Relaxed crystal structures

CsBa2LaO4 (Cmmm), relaxed in r2SCAN:
{"group": "Cmmm", "cell": {"a": 7.983, "b": 11.042, "c": 3.826}, "sites": [["La", "2a", 0, 0, 0], ["Cs", "2b", 0.5, 0, 0], ["Ba", "4f", 0.25, 0.25, 0.5], ["O", "4h", 0.1984, 0, 0.5], ["O", "4i", 0, 0.2236, 0]]}

KRa2LaO4 (Cmmm), relaxed in r2SCAN:
{"group": "Cmmm", "cell": {"a": 7.925, "b": 11.107, "c": 3.868}, "sites": [["La", "2a", 0, 0, 0], ["K", "2b", 0.5, 0, 0], ["Ra", "4f", 0.25, 0.25, 0.5], ["O", "4h", 0.2056, 0, 0.5], ["O", "4i", 0, 0.2209, 0]]}
